Relaxed structures: R-3m Bi2Te3(0001) on I4/mcm TlSe(110)

7 cells of Bi2Te3(0001) on 3 of TlSe(110), with [5-4-10] along [1-10]; the film is strained by +4.9% and −2.1% in the plane and −1.5% along its normal. The learned potential PET-MAD placed the film on the substrate, for up to three pairs of terminations. DFT then relaxed up to 6 Å on each side of the interface, with the rest of the substrate held and the rest of the film rigid, and the same atoms of each slab alone.

The interface (42 Bi, 48 Se, 63 Te and 48 Tl atoms), relaxed in r2SCAN+rVV10:
201
Lattice="-9.6716 5.9855 0 -0.7206 -11.9709 0 0 0 67.2" pbc="T T F"
Tl -4.673 -7.58 7.002
Tl -7.656 -1.595 7.002
Tl -0.968 -1.595 7.002
Se -6.099 -4.503 7.47
Se -9.083 1.483 7.47
Se -2.395 1.483 7.47
Tl -2.08 -9.09 9.497
Se -3.077 -6.544 9.533
Tl -7.195 -5.878 9.487
Tl -0.507 -5.878 9.487
Tl -5.064 -3.105 9.497
Se -6.061 -0.559 9.533
Tl -3.49 0.107 9.487
Tl -8.047 2.881 9.497
Se -9.045 5.427 9.533
Se -6.197 -8.434 9.569
Se -9.181 -2.448 9.569
Se -2.493 -2.448 9.569
Se -6.129 -4.498 11.551
Se -9.112 1.488 11.551
Se -2.424 1.488 11.551
Tl -4.63 -7.482 12.41
Tl -9.466 -4.489 12.41
Tl -2.778 -4.489 12.41
Tl -7.614 -1.496 12.41
Tl -0.926 -1.496 12.41
Tl -5.762 1.496 12.41
Se -1.286 -7.482 13.209
Se -4.27 -1.496 13.209
Se -7.254 4.489 13.209
Tl -2.212 -8.978 15.254
Tl -7.048 -5.986 15.254
Tl -0.36 -5.985 15.254
Se -4.384 -5.565 15.254
Se -7.861 -3.413 15.254
Se -1.173 -3.413 15.254
Tl -5.196 -2.993 15.254
Tl -3.344 0 15.254
Se -7.367 0.421 15.254
Se -0.679 0.421 15.254
Se -4.156 2.572 15.254
Tl -8.18 2.993 15.254
Se -1.286 -7.482 17.298
Se -4.27 -1.496 17.298
Se -7.254 4.489 17.298
Tl -4.63 -7.482 18.097
Tl -9.466 -4.489 18.097
Tl -2.778 -4.489 18.097
Tl -7.614 -1.496 18.097
Tl -0.926 -1.496 18.097
Tl -5.762 1.496 18.097
Se -6.122 -4.489 18.896
Se -9.106 1.496 18.896
Se -2.418 1.496 18.896
Tl -2.212 -8.978 20.941
Se -3.025 -6.406 20.941
Tl -7.048 -5.986 20.941
Tl -0.36 -5.985 20.941
Tl -5.196 -2.993 20.941
Se -9.22 -2.572 20.941
Se -2.532 -2.572 20.941
Se -6.008 -0.421 20.941
Tl -3.344 0 20.941
Tl -8.18 2.993 20.941
Se -5.515 3.413 20.941
Se -8.992 5.565 20.941
Se -6.122 -4.489 22.985
Se -9.106 1.496 22.985
Se -2.418 1.496 22.985
Tl -7.599 -1.48 23.707
Tl -4.622 -7.45 23.821
Tl -2.772 -4.465 23.787
Tl -0.904 -1.451 23.8
Tl -5.703 1.575 23.832
Tl -9.46 -4.473 23.883
Se -1.342 -7.515 24.613
Se -7.943 -7.43 24.641
Se -4.235 -1.433 24.651
Se -7.357 0.511 26.452
Se -1.182 -3.444 26.588
Tl -5.278 -2.916 26.625
Tl -9.975 -0.038 26.576
Se -4.308 -5.449 26.721
Se -7.875 -3.513 26.651
Tl -8.241 3.108 26.689
Se -1.406 -11.405 26.754
Tl -2.372 -8.834 26.765
Tl -6.908 -6.082 26.764
Tl -3.311 0.014 26.763
Se -4.233 2.536 26.823
Se -1.197 -7.36 28.712
Se -4.353 -1.513 28.736
Se -7.242 4.446 28.743
Tl -9.427 -4.384 29.146
Tl -2.61 -4.362 29.158
Tl -6.639 0.476 29.345
Te -1.646 -8.959 32.008
Te -8.634 -6.369 32.045
Te -4.306 -5.535 32.03
Te -6.941 -2.124 31.97
Te -2.55 -1.22 31.989
Te -9.601 1.334 31.957
Te -5.203 2.23 32.015
Bi -9.33 -1.243 33.645
Bi -1.358 -11.499 33.708
Bi -4 -8.075 33.729
Bi -6.695 -4.668 33.723
Bi -2.324 -3.795 33.678
Bi -4.969 -0.375 33.653
Bi -7.649 3.021 33.686
Te -6.433 -7.223 35.713
Te -2.051 -6.347 35.711
Te -9.082 -3.77 35.712
Te -4.721 -2.933 35.694
Te -0.378 -2.119 35.708
Te -7.389 0.453 35.688
Te -3.063 1.314 35.714
Bi -1.847 -8.939 37.727
Bi -8.859 -6.374 37.727
Bi -4.508 -5.519 37.727
Bi -7.168 -2.098 37.727
Bi -2.817 -1.243 37.727
Bi -9.829 1.322 37.727
Bi -5.478 2.177 37.727
Te -4.226 -8.077 39.412
Te -6.887 -4.656 39.412
Te -2.536 -3.801 39.412
Te -9.547 -1.236 39.412
Te -5.196 -0.381 39.412
Te -0.845 0.474 39.412
Te -7.857 3.039 39.412
Te -6.418 -7.232 42.392
Te -2.067 -6.377 42.392
Te -9.079 -3.811 42.392
Te -4.728 -2.957 42.392
Te -0.377 -2.101 42.392
Te -7.388 0.464 42.392
Te -3.037 1.319 42.392
Bi -1.788 -8.938 44.075
Bi -8.799 -6.373 44.075
Bi -4.448 -5.518 44.075
Bi -7.108 -2.097 44.075
Bi -2.758 -1.242 44.075
Bi -9.769 1.323 44.075
Bi -5.418 2.178 44.075
Te -4.155 -8.081 46.087
Te -6.815 -4.661 46.087
Te -2.464 -3.806 46.087
Te -9.475 -1.241 46.087
Te -5.125 -0.386 46.087
Te -0.774 0.469 46.087
Te -7.785 3.035 46.087
Bi -6.522 -7.229 48.099
Bi -2.171 -6.373 48.099
Bi -9.182 -3.808 48.099
Bi -4.831 -2.953 48.099
Bi -0.48 -2.098 48.099
Bi -7.491 0.467 48.099
Bi -3.141 1.322 48.099
Te -1.889 -8.932 49.784
Te -8.9 -6.367 49.784
Te -4.55 -5.511 49.784
Te -7.21 -2.091 49.784
Te -2.859 -1.236 49.784
Te -9.87 1.329 49.784
Te -5.52 2.184 49.784
Te -1.421 -11.507 52.764
Te -4.081 -8.087 52.764
Te -6.742 -4.667 52.764
Te -2.391 -3.812 52.764
Te -9.402 -1.246 52.764
Te -5.051 -0.391 52.764
Te -7.711 3.029 52.764
Bi -6.462 -7.228 54.447
Bi -2.111 -6.373 54.447
Bi -9.122 -3.807 54.447
Bi -4.771 -2.952 54.447
Bi -0.421 -2.097 54.447
Bi -7.432 0.468 54.447
Bi -3.081 1.323 54.447
Te -1.875 -8.941 56.451
Te -8.886 -6.376 56.451
Te -4.535 -5.521 56.451
Te -7.196 -2.101 56.451
Te -2.845 -1.246 56.451
Te -9.856 1.319 56.451
Te -5.505 2.174 56.451
Bi -4.284 -8.092 58.491
Bi -6.944 -4.672 58.491
Bi -2.593 -3.817 58.491
Bi -9.605 -1.252 58.491
Bi -5.254 -0.397 58.491
Bi -0.903 0.459 58.491
Bi -7.914 3.024 58.491
Te -6.688 -7.233 60.167
Te -2.337 -6.378 60.167
Te -9.348 -3.813 60.167
Te -4.997 -2.958 60.167
Te -0.646 -2.103 60.167
Te -7.657 0.462 60.167
Te -3.307 1.317 60.167

The strained slab of R-3m Bi2Te3(0001) alone (42 Bi and 63 Te atoms), relaxed in r2SCAN+rVV10:
105
Lattice="-9.6716 5.9855 0 -0.7206 -11.9709 0 0 0 43.2" pbc="T T F"
Te -1.618 -8.93 7.524
Te -8.629 -6.365 7.524
Te -4.279 -5.51 7.524
Te -6.939 -2.089 7.525
Te -2.588 -1.234 7.524
Te -9.599 1.331 7.524
Te -5.248 2.186 7.525
Bi -1.356 -11.496 9.197
Bi -4.016 -8.076 9.197
Bi -6.676 -4.655 9.197
Bi -2.325 -3.8 9.197
Bi -9.337 -1.235 9.197
Bi -4.986 -0.38 9.197
Bi -7.646 3.04 9.197
Te -6.424 -7.218 11.218
Te -2.073 -6.363 11.218
Te -9.084 -3.797 11.218
Te -4.733 -2.942 11.218
Te -0.382 -2.088 11.218
Te -7.394 0.478 11.218
Te -3.043 1.333 11.218
Bi -1.85 -8.937 13.236
Bi -8.862 -6.372 13.236
Bi -4.511 -5.517 13.236
Bi -7.171 -2.097 13.236
Bi -2.82 -1.242 13.236
Bi -9.831 1.323 13.236
Bi -5.481 2.178 13.236
Te -4.229 -8.075 14.922
Te -6.89 -4.655 14.922
Te -2.539 -3.8 14.922
Te -9.55 -1.235 14.922
Te -5.199 -0.38 14.922
Te -0.848 0.475 14.922
Te -7.859 3.041 14.922
Te -6.421 -7.231 17.902
Te -2.07 -6.375 17.902
Te -9.082 -3.81 17.902
Te -4.731 -2.955 17.902
Te -0.38 -2.1 17.902
Te -7.391 0.465 17.902
Te -3.04 1.32 17.902
Bi -1.791 -8.937 19.584
Bi -8.802 -6.371 19.584
Bi -4.451 -5.516 19.584
Bi -7.111 -2.096 19.584
Bi -2.761 -1.241 19.584
Bi -9.772 1.324 19.584
Bi -5.421 2.179 19.584
Te -4.158 -8.08 21.597
Te -6.818 -4.66 21.597
Te -2.467 -3.805 21.597
Te -9.478 -1.239 21.597
Te -5.127 -0.384 21.597
Te -0.777 0.471 21.597
Te -7.788 3.036 21.597
Bi -6.524 -7.227 23.609
Bi -2.174 -6.372 23.609
Bi -9.185 -3.807 23.609
Bi -4.834 -2.952 23.609
Bi -0.483 -2.097 23.609
Bi -7.494 0.468 23.609
Bi -3.144 1.323 23.609
Te -1.892 -8.93 25.294
Te -8.903 -6.365 25.294
Te -4.552 -5.51 25.294
Te -7.213 -2.09 25.294
Te -2.862 -1.235 25.294
Te -9.873 1.33 25.294
Te -5.522 2.186 25.294
Te -1.424 -11.506 28.274
Te -4.084 -8.086 28.274
Te -6.744 -4.665 28.274
Te -2.394 -3.81 28.274
Te -9.405 -1.245 28.274
Te -5.054 -0.39 28.274
Te -7.714 3.03 28.274
Bi -6.465 -7.226 29.956
Bi -2.114 -6.371 29.956
Bi -9.125 -3.806 29.956
Bi -4.774 -2.951 29.956
Bi -0.423 -2.096 29.956
Bi -7.435 0.469 29.956
Bi -3.084 1.324 29.956
Te -1.878 -8.94 31.961
Te -8.889 -6.375 31.961
Te -4.538 -5.52 31.961
Te -7.199 -2.099 31.961
Te -2.848 -1.244 31.961
Te -9.859 1.321 31.961
Te -5.508 2.176 31.961
Bi -4.287 -8.091 34
Bi -6.947 -4.671 34
Bi -2.596 -3.815 34
Bi -9.608 -1.25 34
Bi -5.257 -0.395 34
Bi -0.906 0.46 34
Bi -7.917 3.025 34
Te -6.69 -7.232 35.676
Te -2.34 -6.377 35.676
Te -9.351 -3.812 35.676
Te -5 -2.957 35.676
Te -0.649 -2.102 35.676
Te -7.66 0.464 35.676
Te -3.309 1.319 35.676
